Relaxed structures from a DFT study of the etch step ClF3(g) → ClF2 (near the surface, with no covalent bond to it) + F (on its neighbour N), with none of the surface's bonds parted, where the ClF2 is held as an anion (the first reaction of ClF3 near the Si-N back bond of (*N)SiF3; once the site has reacted with 2 HF; the site also has a dative bond to *NH2) on β-Si3N4(0001) with 6.0 NH2 and 6.0 NH per nm²

They can include metastable forms and reference structures, such as a clean host or a free molecule. Learned potentials proposed many of the starting structures, and made any amorphous part.

A slab (F2H44N68Si45), relaxed in r2SCAN+rVV10 with the first 60 atoms held:
159
Lattice="13.1581 0 0 -6.5791 11.3953 0 0 0 22.5" pbc="T T F"
H 10.907 0.976 6
H 6.859 1.361 6
H 1.971 1.461 6
H 4.328 4.775 6
H 0.28 5.159 6
H 8.55 5.26 6
H -2.251 8.573 6
H 6.859 8.958 6
H 1.971 9.058 6
H 4.546 1.866 6.36
H -0.657 2.727 6.36
H 9.269 3.005 6.359
H -2.033 5.664 6.36
H 5.922 6.525 6.36
H 2.689 6.803 6.359
H 4.546 9.463 6.36
H -0.657 10.323 6.36
H -3.89 10.602 6.359
N 8.772 0 7.197
Si 10.487 0.212 7.197
Si 7.731 1.379 7.197
Si 1.52 2.207 7.197
N -0.203 2.392 7.197
N 4.609 2.426 7.197
N 8.752 2.779 7.197
N 2.193 3.798 7.197
Si 3.908 4.011 7.197
Si 1.152 5.177 7.197
Si 8.099 6.006 7.197
N -1.97 6.225 7.197
N 6.376 6.191 7.197
N 2.173 6.577 7.197
N -4.386 7.597 7.197
Si -2.672 7.809 7.197
Si 7.731 8.975 7.197
Si 1.52 9.804 7.197
N -0.203 9.989 7.197
N 4.609 10.023 7.197
N -4.406 10.375 7.197
N 4.386 0 8.649
N 10.985 1.02 8.649
N 1.97 1.372 8.649
N 6.783 1.406 8.649
Si 5.059 1.591 8.649
Si -1.152 2.42 8.649
Si 9.251 3.586 8.649
N -2.193 3.799 8.649
N 4.406 4.818 8.649
N 0.203 5.205 8.649
N 8.549 5.171 8.649
Si -1.52 5.389 8.649
Si 5.427 6.218 8.649
Si 2.672 7.384 8.649
N 4.386 7.597 8.649
N -2.173 8.617 8.649
N 1.97 8.969 8.649
N 6.782 9.003 8.649
Si 5.059 9.188 8.649
Si -1.152 10.017 8.649
Si -3.908 11.183 8.649
Si 10.494 0.19 10.094
Si 7.744 1.373 10.093
Si 1.515 2.191 10.145
N -0.217 2.4 10.084
N 4.627 2.421 10.093
N 8.764 2.782 10.094
N 2.195 3.787 10.122
Si 3.91 4.001 10.098
Si 1.165 5.172 10.096
Si 8.085 6.015 10.097
N -1.951 6.219 10.095
N 6.361 6.193 10.092
N 2.172 6.587 10.093
N -4.384 7.601 10.125
Si -2.664 7.804 10.104
Si 7.742 8.995 10.103
Si 1.499 9.797 10.102
N -0.224 9.99 10.099
N 4.623 10.008 10.098
N -4.401 10.401 10.107
N 2.201 11.383 10.119
N 6.814 1.376 11.542
Si -1.202 2.421 11.483
Si 9.238 3.609 11.541
N 4.382 4.831 11.536
N 8.533 5.18 11.55
Si 5.41 6.209 11.548
N 10.991 0.998 11.558
N 1.904 1.384 11.626
Si 5.1 1.602 11.551
N -2.201 3.813 11.629
N 0.226 5.166 11.556
Si -1.49 5.396 11.551
Si 2.659 7.389 11.558
N -2.176 8.608 11.558
N 1.944 8.964 11.556
N 6.79 8.983 11.55
Si 5.079 9.173 11.555
Si -1.18 10.022 11.56
Si -3.933 11.224 11.587
N 4.38 0.024 11.657
N 4.377 7.597 11.653
N -0.207 2.426 12.933
N 4.753 2.555 12.923
N 8.749 2.719 12.916
N 6.413 6.195 12.934
N -2.002 6.262 12.93
N 2.161 6.51 12.943
N -0.17 10.004 12.942
N 4.573 10.039 12.946
N -4.456 10.306 12.931
Si 10.457 0.196 13.01
Si 7.723 1.356 13.013
Si 3.925 4.039 13.008
Si 1.181 5.116 13.013
Si 8.105 6.002 13.012
Si -2.683 7.835 13.026
Si 7.714 8.935 13.019
Si 1.521 9.794 13.015
N 2.227 3.753 13.176
N 8.775 7.578 13.181
N 2.183 11.385 13.151
Si 1.632 2.126 13.277
H -0.389 3.303 13.454
H -0.706 1.767 13.574
H -2.357 5.625 13.637
H 2.919 6.472 13.625
H 6.075 6.866 13.624
H 4.129 9.4 13.606
H -0.533 10.639 13.65
H 4.458 1.926 13.661
H -3.868 10.471 13.738
H 9.199 3.061 13.754
F 2.835 1.196 13.942
N 11.106 0.961 14.426
N 0.14 4.978 14.382
N 4.3 4.955 14.428
N 8.617 5.149 14.446
N -2.24 8.694 14.448
N 6.713 8.822 14.426
N 2.104 8.98 14.422
N 6.796 1.31 14.466
H 5.267 5.163 14.624
H -0.488 5.731 14.611
H 1.799 8.032 14.588
H -1.265 8.868 14.635
H 6.04 9.561 14.568
H 6.186 2.076 14.704
H 8.028 4.374 14.723
H 10.595 1.656 14.945
F 1.001 2.057 14.853
H 11.688 0.415 15.043
H 0.532 4.521 15.193
H 8.726 5.775 15.234
H 7.267 0.931 15.274
H 3.806 4.648 15.255
H -2.755 8.472 15.287
H 7.223 8.629 15.277
H 2.103 9.529 15.269

A slab (F2H44N68Si45), relaxed in r2SCAN+rVV10 with the first 60 atoms held:
159
Lattice="13.1581 0 0 -6.5791 11.3953 0 0 0 22.5" pbc="T T F"
H 10.907 0.976 6
H 6.859 1.361 6
H 1.971 1.461 6
H 4.328 4.775 6
H 0.28 5.159 6
H 8.55 5.26 6
H -2.251 8.573 6
H 6.859 8.958 6
H 1.971 9.058 6
H 4.546 1.866 6.36
H -0.657 2.727 6.36
H 9.269 3.005 6.359
H -2.033 5.664 6.36
H 5.922 6.525 6.36
H 2.689 6.803 6.359
H 4.546 9.463 6.36
H -0.657 10.323 6.36
H -3.89 10.602 6.359
N 8.772 0 7.197
Si 10.487 0.212 7.197
Si 7.731 1.379 7.197
Si 1.52 2.207 7.197
N -0.203 2.392 7.197
N 4.609 2.426 7.197
N 8.752 2.779 7.197
N 2.193 3.798 7.197
Si 3.908 4.011 7.197
Si 1.152 5.177 7.197
Si 8.099 6.006 7.197
N -1.97 6.225 7.197
N 6.376 6.191 7.197
N 2.173 6.577 7.197
N -4.386 7.597 7.197
Si -2.672 7.809 7.197
Si 7.731 8.975 7.197
Si 1.52 9.804 7.197
N -0.203 9.989 7.197
N 4.609 10.023 7.197
N -4.406 10.375 7.197
N 4.386 0 8.649
N 10.985 1.02 8.649
N 1.97 1.372 8.649
N 6.783 1.406 8.649
Si 5.059 1.591 8.649
Si -1.152 2.42 8.649
Si 9.251 3.586 8.649
N -2.193 3.799 8.649
N 4.406 4.818 8.649
N 0.203 5.205 8.649
N 8.549 5.171 8.649
Si -1.52 5.389 8.649
Si 5.427 6.218 8.649
Si 2.672 7.384 8.649
N 4.386 7.597 8.649
N -2.173 8.617 8.649
N 1.97 8.969 8.649
N 6.782 9.003 8.649
Si 5.059 9.188 8.649
Si -1.152 10.017 8.649
Si -3.908 11.183 8.649
Si 10.493 0.191 10.094
Si 7.745 1.373 10.093
Si 1.516 2.192 10.145
N -0.215 2.399 10.084
N 4.628 2.422 10.093
N 8.765 2.781 10.095
N 2.196 3.787 10.121
Si 3.91 4.002 10.098
Si 1.165 5.172 10.096
Si 8.085 6.015 10.097
N -1.948 6.222 10.094
N 6.361 6.192 10.093
N 2.171 6.588 10.094
N -4.384 7.6 10.118
Si -2.665 7.806 10.105
Si 7.741 8.992 10.101
Si 1.498 9.797 10.102
N -0.225 9.989 10.099
N 4.623 10.008 10.098
N -4.4 10.399 10.111
N 2.201 11.383 10.118
N 6.815 1.373 11.541
Si 5.102 1.603 11.55
Si -1.202 2.425 11.481
Si 9.239 3.611 11.543
N 4.38 4.834 11.536
N 8.535 5.182 11.55
Si -1.488 5.398 11.548
Si 5.411 6.211 11.549
N 6.787 8.977 11.546
N 10.99 1.002 11.555
N 1.909 1.388 11.628
N -2.2 3.815 11.624
N 0.227 5.163 11.556
Si 2.658 7.39 11.558
N -2.183 8.611 11.559
N 1.944 8.965 11.556
Si 5.078 9.176 11.556
Si -1.182 10.019 11.561
Si -3.929 11.225 11.586
N 4.381 0.026 11.658
N 4.377 7.598 11.656
N -0.207 2.43 12.932
N 4.756 2.561 12.92
N 8.751 2.723 12.919
N 6.413 6.188 12.937
N -1.989 6.268 12.925
N 2.158 6.515 12.944
N -0.17 10.012 12.944
N 4.577 10.045 12.948
N -4.468 10.315 12.935
Si 10.457 0.203 13.008
Si 7.726 1.362 13.012
Si 3.926 4.044 13.009
Si 1.178 5.122 13.015
Si 8.108 6.007 13.012
Si -2.685 7.827 13.035
Si 7.709 8.935 13.015
Si 1.522 9.797 13.014
N 2.183 11.387 13.146
N 2.227 3.758 13.177
N 8.77 7.586 13.152
Si 1.631 2.136 13.272
H -0.395 3.304 13.455
H -0.703 1.764 13.571
H 2.914 6.48 13.629
H 6.072 6.855 13.629
H 4.133 9.406 13.609
H -0.516 10.67 13.639
H 4.483 1.936 13.669
H -2.286 5.638 13.663
H 9.108 3.141 13.768
H -4.1 10.684 13.799
F 2.841 1.202 13.943
N 11.107 0.978 14.417
N 0.144 4.986 14.39
N 4.298 4.955 14.431
N 6.726 8.829 14.432
N 2.105 8.985 14.422
N 6.795 1.312 14.465
N 8.623 5.169 14.452
N -2.183 8.493 14.538
H 5.263 5.166 14.632
H -0.459 5.754 14.644
H 1.792 8.04 14.589
H -1.223 8.809 14.569
H 6.053 9.56 14.6
H 6.205 2.094 14.704
F 1.002 2.047 14.847
H 7.984 4.472 14.812
H 10.604 1.707 14.898
H -2.777 9.186 14.97
H 11.631 0.418 15.073
H 0.542 4.519 15.193
H 8.876 5.806 15.197
H 7.283 0.95 15.271
H 3.796 4.657 15.256
H 7.222 8.576 15.275
H 2.088 9.536 15.269

A slab (F3H45N68Si45), relaxed in r2SCAN+rVV10 with the first 60 atoms held:
161
Lattice="13.1581 0 0 -6.5791 11.3953 0 0 0 22.5" pbc="T T F"
H 10.907 0.976 6
H 6.859 1.361 6
H 1.971 1.461 6
H 4.328 4.775 6
H 0.28 5.159 6
H 8.55 5.26 6
H -2.251 8.573 6
H 6.859 8.958 6
H 1.971 9.058 6
H 4.546 1.866 6.36
H -0.657 2.727 6.36
H 9.269 3.005 6.359
H -2.033 5.664 6.36
H 5.922 6.525 6.36
H 2.689 6.803 6.359
H 4.546 9.463 6.36
H -0.657 10.323 6.36
H -3.89 10.602 6.359
N 8.772 0 7.197
Si 10.487 0.212 7.197
Si 7.731 1.379 7.197
Si 1.52 2.207 7.197
N -0.203 2.392 7.197
N 4.609 2.426 7.197
N 8.752 2.779 7.197
N 2.193 3.798 7.197
Si 3.908 4.011 7.197
Si 1.152 5.177 7.197
Si 8.099 6.006 7.197
N -1.97 6.225 7.197
N 6.376 6.191 7.197
N 2.173 6.577 7.197
N -4.386 7.597 7.197
Si -2.672 7.809 7.197
Si 7.731 8.975 7.197
Si 1.52 9.804 7.197
N -0.203 9.989 7.197
N 4.609 10.023 7.197
N -4.406 10.375 7.197
N 4.386 0 8.649
N 10.985 1.02 8.649
N 1.97 1.372 8.649
N 6.783 1.406 8.649
Si 5.059 1.591 8.649
Si -1.152 2.42 8.649
Si 9.251 3.586 8.649
N -2.193 3.799 8.649
N 4.406 4.818 8.649
N 0.203 5.205 8.649
N 8.549 5.171 8.649
Si -1.52 5.389 8.649
Si 5.427 6.218 8.649
Si 2.672 7.384 8.649
N 4.386 7.597 8.649
N -2.173 8.617 8.649
N 1.97 8.969 8.649
N 6.782 9.003 8.649
Si 5.059 9.188 8.649
Si -1.152 10.017 8.649
Si -3.908 11.183 8.649
N 8.79 0.004 10.141
Si 10.511 0.204 10.115
Si 7.744 1.386 10.098
Si 1.506 2.205 10.114
N -0.224 2.412 10.119
N 4.607 2.417 10.087
N 8.761 2.789 10.093
N 2.189 3.785 10.148
Si 3.907 4.004 10.108
Si 1.154 5.182 10.11
Si 8.067 6.001 10.101
N -1.958 6.233 10.077
N 6.341 6.167 10.105
N 2.175 6.586 10.09
N 8.764 7.581 10.116
Si -2.679 7.81 10.097
Si 7.74 8.969 10.095
Si 1.514 9.806 10.103
N -0.209 9.992 10.089
N 4.626 10.015 10.098
N -4.357 10.336 10.083
N 1.824 1.249 11.542
Si 5.093 1.61 11.544
Si -1.21 2.479 11.54
Si 9.216 3.624 11.546
Si -1.514 5.43 11.537
Si 2.672 7.397 11.548
N -2.191 8.624 11.543
N 6.798 9.005 11.545
Si -1.158 10.007 11.547
Si -3.855 11.141 11.545
N 4.414 0.023 11.614
N 11.038 1.01 11.594
N 6.81 1.427 11.551
N 10.927 3.849 11.6
N 4.346 4.796 11.579
N 0.205 5.206 11.563
N 8.499 5.18 11.556
Si 5.39 6.177 11.573
N 4.387 7.59 11.64
N 1.957 8.972 11.554
Si 5.085 9.168 11.551
H 0.911 0.859 11.788
N 4.557 2.466 12.903
N 8.753 2.728 12.925
N -2.039 6.291 12.899
N 2.197 6.508 12.919
N -0.153 10.018 12.927
N 4.574 10.035 12.931
N -4.345 10.285 12.931
Si 10.474 0.193 13.04
Si 7.725 1.367 13.021
Si 3.793 3.985 13.042
Si 1.132 5.189 13.049
Si 8.098 6.016 13.021
N 6.399 6.193 12.954
Si -2.708 7.856 13.03
Si 7.726 8.969 13.018
Si 1.538 9.8 13.019
N -0.372 2.675 13.122
N 8.75 7.601 13.141
N 8.77 0.003 13.172
N 2.077 3.759 13.299
H -0.574 3.641 13.422
H 4.199 1.818 13.594
H -2.357 5.665 13.633
H 2.941 6.471 13.616
H 4.193 9.399 13.631
H -0.512 10.66 13.63
H -1.03 2.155 13.745
H 9.344 2.939 13.718
H 6.045 6.845 13.651
H -4.338 10.883 13.75
F 0.665 0.76 14.035
Si 1.314 2.306 13.982
N 6.732 1.318 14.426
N 4.273 4.891 14.435
N 8.663 5.195 14.438
N 0.084 5.278 14.404
N 6.751 8.931 14.435
N 2.099 8.973 14.422
N 11.003 0.979 14.493
H -0.516 6.075 14.539
N -2.179 8.508 14.528
F 2.708 1.633 14.57
H 6.051 2.046 14.581
H 5.258 5.063 14.575
H 1.794 8.024 14.579
H -1.195 8.741 14.56
H 6.137 9.714 14.603
H 8.165 4.367 14.73
H 11.86 0.66 14.926
H -2.706 9.293 14.883
H 10.306 1.185 15.191
H 8.819 5.811 15.225
H 7.156 0.997 15.283
H 3.817 4.606 15.291
H 0.377 4.836 15.262
H 7.264 8.689 15.272
H 2.096 9.511 15.277
F 0.74 2.793 15.427

A slab (F3H45N68Si45), relaxed in r2SCAN+rVV10 with the first 60 atoms held:
161
Lattice="13.1581 0 0 -6.5791 11.3953 0 0 0 22.5" pbc="T T F"
H 10.91 0.98 6
H 6.86 1.36 6
H 1.97 1.46 6
H 4.33 4.77 6
H 0.28 5.16 6
H 8.55 5.26 6
H -2.25 8.57 6
H 6.86 8.96 6
H 1.97 9.06 6
H 4.55 1.87 6.36
H -0.66 2.73 6.36
H 9.27 3 6.36
H -2.03 5.66 6.36
H 5.92 6.52 6.36
H 2.69 6.8 6.36
H 4.55 9.46 6.36
H -0.66 10.32 6.36
H -3.89 10.6 6.36
N 8.77 0 7.2
Si 10.49 0.21 7.2
Si 7.73 1.38 7.2
Si 1.52 2.21 7.2
N -0.2 2.39 7.2
N 4.61 2.43 7.2
N 8.75 2.78 7.2
N 2.19 3.8 7.2
Si 3.91 4.01 7.2
Si 1.15 5.18 7.2
Si 8.1 6.01 7.2
N -1.97 6.22 7.2
N 6.38 6.19 7.2
N 2.17 6.58 7.2
N 8.768 7.6 7.2
Si -2.67 7.81 7.2
Si 7.73 8.98 7.2
Si 1.52 9.8 7.2
N -0.2 9.99 7.2
N 4.61 10.02 7.2
N -4.41 10.38 7.2
N 4.39 0 8.65
N 10.98 1.02 8.65
N 1.97 1.37 8.65
N 6.78 1.41 8.65
Si 5.06 1.59 8.65
Si -1.15 2.42 8.65
Si 9.25 3.59 8.65
N -2.19 3.8 8.65
N 4.41 4.82 8.65
N 0.2 5.2 8.65
N 8.55 5.17 8.65
Si -1.52 5.39 8.65
Si 5.43 6.22 8.65
Si 2.67 7.38 8.65
N 4.39 7.6 8.65
N -2.17 8.62 8.65
N 1.97 8.97 8.65
N 6.78 9 8.65
Si 5.06 9.19 8.65
Si -1.15 10.02 8.65
Si -3.91 11.18 8.65
N 8.79 0.007 10.149
Si 10.513 0.207 10.121
Si 7.744 1.39 10.1
Si 1.512 2.202 10.103
N -0.216 2.396 10.122
N 4.634 2.426 10.089
N 8.764 2.791 10.095
N 2.191 3.791 10.15
Si 3.912 4.002 10.111
Si 1.155 5.182 10.11
Si 8.072 6 10.104
N -1.96 6.229 10.079
N 6.343 6.16 10.109
N 2.173 6.586 10.091
N 8.764 7.585 10.114
Si -2.677 7.808 10.098
Si 7.733 8.971 10.099
Si 1.516 9.808 10.104
N -0.207 9.988 10.092
N 4.625 10.015 10.1
N -4.391 10.362 10.092
N 2.018 1.337 11.491
Si 5.093 1.59 11.539
Si 9.233 3.617 11.548
Si -1.516 5.419 11.537
Si 2.677 7.398 11.544
N -2.193 8.619 11.545
N 6.793 8.987 11.546
Si 5.086 9.165 11.55
Si -3.871 11.154 11.545
N 4.421 0.001 11.628
N 11.039 1.005 11.606
N 6.811 1.428 11.559
Si -1.174 2.453 11.562
N -2.211 3.829 11.607
N 4.344 4.791 11.593
N 0.206 5.211 11.564
N 8.514 5.177 11.557
Si 5.394 6.175 11.577
N 4.39 7.586 11.638
N 1.963 8.972 11.555
Si -1.153 9.996 11.553
H 2.568 1.981 12.053
N 4.498 2.447 12.89
N 8.76 2.726 12.929
N -2.047 6.283 12.896
N 2.206 6.508 12.915
N -0.147 10 12.934
N 4.571 10.024 12.935
N -4.367 10.305 12.939
Si 10.476 0.183 13.043
Si 7.73 1.365 13.024
Si 8.106 6.016 13.02
N 6.405 6.186 12.957
Si -2.708 7.85 13.029
Si 7.723 8.973 13.016
Si 1.544 9.794 13.023
Si 3.793 3.999 13.065
Si 1.12 5.211 13.051
N 8.75 7.605 13.138
N 8.771 -0.001 13.183
N -0.375 2.678 13.178
N 2.062 3.775 13.334
H -0.619 3.641 13.448
H 4.227 1.812 13.632
H -2.369 5.659 13.631
H 2.938 6.491 13.623
H 6.061 6.853 13.647
H 4.184 9.384 13.628
H -0.511 10.642 13.634
H 9.366 2.917 13.716
H -4.459 10.932 13.731
H -1.046 2.146 13.78
Si 1.281 2.396 14.143
F 0.745 0.828 14.177
N 6.727 1.326 14.424
N 8.675 5.199 14.438
N 0.08 5.339 14.407
N 6.748 8.923 14.435
N 2.108 8.966 14.427
N 11.01 0.957 14.505
N 4.299 4.877 14.457
H -0.533 6.133 14.503
N -2.181 8.505 14.527
H 6.076 2.078 14.593
H 5.283 5.074 14.568
H 1.784 8.024 14.593
H -1.198 8.745 14.556
H 6.113 9.689 14.598
H 8.19 4.361 14.724
F 2.711 1.827 14.767
H 11.862 0.621 14.935
H -2.712 9.294 14.868
H 10.312 1.149 15.207
H 8.822 5.814 15.228
H 7.146 0.994 15.279
H 3.869 4.581 15.322
H 0.371 4.945 15.287
H 7.265 8.697 15.274
H 2.106 9.51 15.278
F 0.654 2.914 15.541

A slab (F3H45N68Si45), relaxed in r2SCAN+rVV10 with the first 60 atoms held:
161
Lattice="13.1581 0 0 -6.5791 11.3953 0 0 0 27.5" pbc="T T F"
H 10.91 0.98 6
H 6.86 1.36 6
H 1.97 1.46 6
H 4.33 4.77 6
H 0.28 5.16 6
H 8.55 5.26 6
H -2.25 8.57 6
H 6.86 8.96 6
H 1.97 9.06 6
H 4.55 1.87 6.36
H -0.66 2.73 6.36
H 9.27 3 6.36
H -2.03 5.66 6.36
H 5.92 6.52 6.36
H 2.69 6.8 6.36
H 4.55 9.46 6.36
H -0.66 10.32 6.36
H -3.89 10.6 6.36
N 8.77 0 7.2
Si 10.49 0.21 7.2
Si 7.73 1.38 7.2
Si 1.52 2.21 7.2
N -0.2 2.39 7.2
N 4.61 2.43 7.2
N 8.75 2.78 7.2
N 2.19 3.8 7.2
Si 3.91 4.01 7.2
Si 1.15 5.18 7.2
Si 8.1 6.01 7.2
N -1.97 6.22 7.2
N 6.38 6.19 7.2
N 2.17 6.58 7.2
N 8.768 7.6 7.2
Si -2.67 7.81 7.2
Si 7.73 8.98 7.2
Si 1.52 9.8 7.2
N -0.2 9.99 7.2
N 4.61 10.02 7.2
N -4.41 10.38 7.2
N 4.39 0 8.65
N 10.98 1.02 8.65
N 1.97 1.37 8.65
N 6.78 1.41 8.65
Si 5.06 1.59 8.65
Si -1.15 2.42 8.65
Si 9.25 3.59 8.65
N -2.19 3.8 8.65
N 4.41 4.82 8.65
N 0.2 5.2 8.65
N 8.55 5.17 8.65
Si -1.52 5.39 8.65
Si 5.43 6.22 8.65
Si 2.67 7.38 8.65
N 4.39 7.6 8.65
N -2.17 8.62 8.65
N 1.97 8.97 8.65
N 6.78 9 8.65
Si 5.06 9.19 8.65
Si -1.15 10.02 8.65
Si -3.91 11.18 8.65
N 8.79 0.007 10.148
Si 10.513 0.207 10.121
Si 7.743 1.39 10.1
Si 1.512 2.202 10.103
N -0.216 2.396 10.122
N 4.634 2.426 10.089
N 8.764 2.791 10.095
N 2.191 3.791 10.15
Si 3.912 4.002 10.111
Si 1.155 5.182 10.11
Si 8.072 6 10.104
N -1.96 6.229 10.079
N 6.343 6.16 10.109
N 2.173 6.586 10.091
N 8.764 7.585 10.114
Si -2.677 7.808 10.098
Si 7.733 8.971 10.099
Si 1.516 9.808 10.104
N -0.207 9.988 10.092
N 4.625 10.015 10.1
N -4.391 10.362 10.092
N 2.018 1.337 11.491
Si 5.093 1.59 11.539
Si 9.233 3.617 11.548
Si -1.516 5.419 11.537
Si 2.677 7.398 11.544
N -2.193 8.619 11.545
N 6.793 8.987 11.546
Si 5.086 9.165 11.55
Si -3.871 11.154 11.545
N 4.421 0.001 11.628
N 11.039 1.005 11.606
N 6.811 1.428 11.559
Si -1.174 2.453 11.562
N -2.211 3.829 11.607
N 4.344 4.791 11.593
N 0.206 5.211 11.564
N 8.514 5.177 11.557
Si 5.394 6.175 11.577
N 4.39 7.586 11.638
N 1.963 8.972 11.555
Si -1.153 9.996 11.553
H 2.568 1.982 12.053
N 4.498 2.447 12.89
N 8.76 2.726 12.929
N -2.048 6.283 12.896
N 2.206 6.508 12.915
N -0.147 10 12.934
N 4.571 10.024 12.935
N -4.367 10.306 12.939
Si 10.476 0.183 13.043
Si 7.73 1.365 13.024
Si 8.106 6.016 13.02
N 6.405 6.186 12.957
Si -2.708 7.85 13.029
Si 7.723 8.973 13.016
Si 1.544 9.794 13.023
Si 3.793 3.999 13.065
Si 1.12 5.211 13.051
N 8.75 7.605 13.138
N 8.771 -0.001 13.183
N -0.376 2.678 13.179
N 2.062 3.775 13.334
H -0.619 3.641 13.448
H 4.227 1.812 13.632
H -2.369 5.659 13.631
H 2.938 6.491 13.623
H 6.061 6.853 13.647
H 4.184 9.384 13.628
H -0.511 10.642 13.634
H 9.366 2.917 13.716
H -4.459 10.932 13.731
H -1.046 2.146 13.78
Si 1.281 2.396 14.143
F 0.745 0.828 14.177
N 6.727 1.326 14.424
N 8.675 5.199 14.438
N 0.08 5.339 14.407
N 6.747 8.923 14.435
N 2.108 8.966 14.427
N 11.01 0.957 14.505
N 4.299 4.877 14.457
H -0.533 6.133 14.503
N -2.181 8.505 14.527
H 6.076 2.079 14.594
H 5.283 5.074 14.568
H 1.784 8.024 14.593
H -1.198 8.745 14.556
H 6.113 9.689 14.598
H 8.191 4.362 14.724
F 2.711 1.827 14.767
H 11.862 0.621 14.935
H -2.712 9.294 14.868
H 10.312 1.148 15.207
H 8.822 5.814 15.228
H 7.146 0.994 15.279
H 3.869 4.581 15.322
H 0.371 4.944 15.287
H 7.265 8.697 15.274
H 2.105 9.51 15.278
F 0.654 2.914 15.541

A slab (ClF6H45N68Si45), relaxed in r2SCAN+rVV10 with the first 60 atoms held:
165
Lattice="13.1581 0 0 -6.5791 11.3953 0 0 0 27.5" pbc="T T F"
H 10.91 0.98 6
H 6.86 1.36 6
H 1.97 1.46 6
H 4.33 4.77 6
H 0.28 5.16 6
H 8.55 5.26 6
H -2.25 8.57 6
H 6.86 8.96 6
H 1.97 9.06 6
H 4.55 1.87 6.36
H -0.66 2.73 6.36
H 9.27 3 6.36
H -2.03 5.66 6.36
H 5.92 6.52 6.36
H 2.69 6.8 6.36
H 4.55 9.46 6.36
H -0.66 10.32 6.36
H -3.89 10.6 6.36
N 8.77 0 7.2
Si 10.49 0.21 7.2
Si 7.73 1.38 7.2
Si 1.52 2.21 7.2
N -0.2 2.39 7.2
N 4.61 2.43 7.2
N 8.75 2.78 7.2
N 2.19 3.8 7.2
Si 3.91 4.01 7.2
Si 1.15 5.18 7.2
Si 8.1 6.01 7.2
N -1.97 6.22 7.2
N 6.38 6.19 7.2
N 2.17 6.58 7.2
N 8.768 7.6 7.2
Si -2.67 7.81 7.2
Si 7.73 8.98 7.2
Si 1.52 9.8 7.2
N -0.2 9.99 7.2
N 4.61 10.02 7.2
N -4.41 10.38 7.2
N 4.39 0 8.65
N 10.98 1.02 8.65
N 1.97 1.37 8.65
N 6.78 1.41 8.65
Si 5.06 1.59 8.65
Si -1.15 2.42 8.65
Si 9.25 3.59 8.65
N -2.19 3.8 8.65
N 4.41 4.82 8.65
N 0.2 5.2 8.65
N 8.55 5.17 8.65
Si -1.52 5.39 8.65
Si 5.43 6.22 8.65
Si 2.67 7.38 8.65
N 4.39 7.6 8.65
N -2.17 8.62 8.65
N 1.97 8.97 8.65
N 6.78 9 8.65
Si 5.06 9.19 8.65
Si -1.15 10.02 8.65
Si -3.91 11.18 8.65
N 8.791 0.007 10.142
Si 10.513 0.207 10.122
Si 7.743 1.388 10.101
Si 1.511 2.202 10.103
N -0.217 2.396 10.121
N 4.635 2.426 10.089
N 8.764 2.79 10.096
N 2.19 3.791 10.147
Si 3.911 4.002 10.112
Si 1.155 5.182 10.111
Si 8.073 6.001 10.106
N -1.96 6.231 10.077
N 6.344 6.159 10.11
N 2.174 6.586 10.091
N 8.764 7.586 10.111
Si -2.678 7.808 10.099
Si 7.733 8.971 10.1
Si 1.517 9.809 10.104
N -0.207 9.987 10.092
N 4.626 10.014 10.1
N -4.391 10.362 10.091
N 2.019 1.336 11.487
Si 5.094 1.59 11.541
Si -1.517 5.419 11.535
Si 2.678 7.399 11.545
N -2.192 8.619 11.544
N 6.794 8.986 11.547
Si -3.871 11.154 11.546
N 4.42 0.001 11.627
N 11.037 1.007 11.602
N 6.809 1.418 11.554
Si -1.174 2.454 11.564
Si 9.233 3.618 11.551
N -2.209 3.83 11.601
N 4.339 4.794 11.592
N 0.205 5.213 11.563
N 8.52 5.181 11.558
Si 5.394 6.172 11.581
N 4.391 7.586 11.641
N 1.963 8.972 11.553
Si 5.086 9.167 11.554
Si -1.153 9.997 11.555
H 2.558 1.98 12.06
N 4.504 2.452 12.89
N 8.754 2.728 12.926
N -2.047 6.284 12.893
N 2.202 6.512 12.915
N -0.147 9.997 12.937
N 4.575 10.03 12.937
N -4.367 10.303 12.937
Si 10.474 0.189 13.044
Si 7.73 1.366 13.023
Si 8.106 6.014 13.026
N 6.405 6.169 12.96
Si -2.709 7.851 13.028
Si 7.723 8.971 13.018
Si 1.544 9.795 13.022
Si 3.791 3.999 13.065
Si 1.116 5.213 13.051
N 8.75 7.604 13.132
N -0.375 2.672 13.178
N 2.191 11.394 13.169
N 2.059 3.779 13.328
H -0.634 3.628 13.456
H -2.332 5.659 13.641
H 2.932 6.498 13.625
H 4.188 9.392 13.632
H -0.508 10.643 13.636
H 4.267 1.826 13.651
H 6.048 6.809 13.668
H -4.442 10.924 13.736
H -1.037 2.118 13.775
H 9.212 3.062 13.764
F 0.768 0.833 14.175
Si 1.285 2.403 14.15
N 6.728 1.325 14.421
N 0.077 5.345 14.408
N 6.75 8.918 14.437
N 2.113 8.972 14.428
N 11.019 0.955 14.502
N 4.281 4.877 14.465
N 8.665 5.199 14.451
H -0.514 6.154 14.515
N -2.181 8.499 14.528
H 6.138 2.121 14.613
H 5.266 5.008 14.643
H 1.784 8.034 14.603
H -1.202 8.753 14.557
H 6.118 9.686 14.608
F 2.717 1.857 14.784
H 8.07 4.477 14.835
H -2.723 9.273 14.888
H 11.838 0.586 14.966
H 10.332 1.263 15.172
H 8.927 5.837 15.191
H 7.176 1.018 15.273
H 3.779 4.615 15.302
H 0.366 4.942 15.285
H 7.263 8.677 15.274
H 2.114 9.524 15.274
F 0.643 2.924 15.539
F 6.635 3.793 16.492
F 4.976 2.13 16.786
Cl 5.272 3.567 17.57
F 3.926 3.255 18.567
